Relaxed structures: Ni(111) on Y2O3(110) (bixbyite structure)

The metal film is strained to fit the substrate, and the learned potential PET-MAD placed it. DFT then relaxed the substrate's upper half and the film's two nearest planes, with the rest of the film rigid.

The substrate's slab alone (48 O and 32 Y atoms), relaxed in r2SCAN+rVV10:
80
Lattice="-3.0551 8.641 0 -9.1652 0 0 0 0 32.7436" pbc="T T F"
O -3.92 4.39 5.5
O -6.877 6.312 5.565
O -9.703 2.735 5.732
Y -7.374 8.434 5.7
O -5.504 1.663 5.784
Y -7.662 2.129 5.909
Y -4.6 6.423 5.876
Y -1.822 4.477 6.059
O -2.401 6.682 6.081
O -5.33 8.623 6.123
Y -4.784 3.307 7.224
O -8.303 0.817 7.447
Y -1.335 1.385 7.526
O -7.094 3.423 7.501
O -8.297 7.821 7.514
Y -7.466 5.655 7.609
O -2.595 3.245 7.749
O -9.658 5.267 7.749
O -5.146 5.54 7.792
Y -10.524 7.386 7.859
O -2.322 0.101 9.156
O -5.114 2.201 9.238
Y -7.428 2.013 9.287
O -2.597 6.333 9.424
Y -4.58 0.002 9.524
O -9.64 2.306 9.548
Y -1.542 4.313 9.504
O -7.107 6.431 9.734
Y -4.792 6.62 9.735
O -9.907 8.563 9.817
Y -1.72 1.218 11.097
O -7.105 3.055 11.22
O -9.642 5.394 11.198
O -2.582 3.374 11.29
Y -4.781 2.96 11.364
O -5.115 5.175 11.445
Y -10.891 7.281 11.364
O -3.914 0.801 11.519
O -3.914 7.835 11.528
Y -7.44 5.261 11.607
O -6.969 0.005 12.915
O -0.727 1.928 12.999
Y -10.495 4.181 12.992
Y -4.579 6.478 13.232
O -6.837 6.801 13.151
Y -7.639 2.16 13.259
O -2.325 6.163 13.315
Y -4.775 0.134 13.5
O -5.383 2.386 13.469
O -8.311 4.314 13.556
O -2.221 3.514 14.943
O -5.26 5.106 14.928
Y -10.882 7.713 14.859
O -4.059 7.788 15.019
Y -1.328 1.354 15.082
Y -7.455 5.687 15.098
O -3.526 0.939 15.195
O -8.153 1.282 15.294
Y -4.383 3.077 15.313
O -8.685 7.569 15.273
O -8.488 4.413 16.672
Y -4.425 6.326 16.72
O -11.26 6.484 16.679
O -5.619 2.007 16.926
Y -1.558 4.298 17.004
O -6.601 6.588 17.041
Y -7.604 8.6 17.081
O -1.011 2.081 17.196
Y -7.832 2.284 17.328
O -3.815 4.218 17.33
Y -7.971 5.505 18.52
O -4.061 7.398 18.615
O -8.79 7.585 18.555
O -3.488 1.202 18.741
Y -4.816 2.936 18.69
Y -10.899 7.243 18.701
O -8.295 0.809 18.864
Y -1.322 0.805 18.897
O -6.807 3.684 18.932
O -10.125 5.14 18.953

The strained film alone (64 Ni atoms), relaxed in r2SCAN+rVV10:
64
Lattice="-3.0551 8.641 0 -9.1652 0 0 0 0 32.7436" pbc="T T F"
Ni -7.28 0.61 21.215
Ni -4.989 0.61 21.215
Ni -2.698 0.61 21.215
Ni -0.406 0.61 21.215
Ni -8.617 2.77 21.215
Ni -6.326 2.77 21.215
Ni -4.034 2.77 21.215
Ni -1.743 2.77 21.215
Ni -9.954 4.931 21.215
Ni -7.662 4.931 21.215
Ni -5.371 4.931 21.215
Ni -3.08 4.931 21.215
Ni -11.29 7.091 21.215
Ni -8.999 7.091 21.215
Ni -6.707 7.091 21.215
Ni -4.416 7.091 21.215
Ni -9.765 1.973 23.218
Ni -7.474 1.973 23.218
Ni -5.183 1.973 23.218
Ni -2.891 1.973 23.218
Ni -8.811 4.134 23.218
Ni -6.519 4.134 23.218
Ni -4.228 4.134 23.218
Ni -1.937 4.134 23.218
Ni -10.147 6.294 23.218
Ni -7.856 6.294 23.218
Ni -5.565 6.294 23.218
Ni -3.273 6.294 23.218
Ni -11.484 8.454 23.218
Ni -9.192 8.454 23.218
Ni -6.901 8.454 23.218
Ni -4.61 8.454 23.218
Ni -8.619 1.183 25.228
Ni -6.328 1.183 25.228
Ni -4.037 1.183 25.228
Ni -1.745 1.183 25.228
Ni -9.956 3.344 25.228
Ni -7.665 3.344 25.228
Ni -5.373 3.344 25.228
Ni -3.082 3.344 25.228
Ni -9.001 5.504 25.228
Ni -6.71 5.504 25.228
Ni -4.419 5.504 25.228
Ni -2.127 5.504 25.228
Ni -10.338 7.664 25.228
Ni -8.046 7.664 25.228
Ni -5.755 7.664 25.228
Ni -3.464 7.664 25.228
Ni -7.41 0.463 27.229
Ni -5.119 0.463 27.229
Ni -2.827 0.463 27.229
Ni -0.536 0.463 27.229
Ni -8.747 2.624 27.229
Ni -6.455 2.624 27.229
Ni -4.164 2.624 27.229
Ni -1.873 2.624 27.229
Ni -10.083 4.784 27.229
Ni -7.792 4.784 27.229
Ni -5.501 4.784 27.229
Ni -3.209 4.784 27.229
Ni -11.42 6.944 27.229
Ni -9.129 6.944 27.229
Ni -6.837 6.944 27.229
Ni -4.546 6.944 27.229
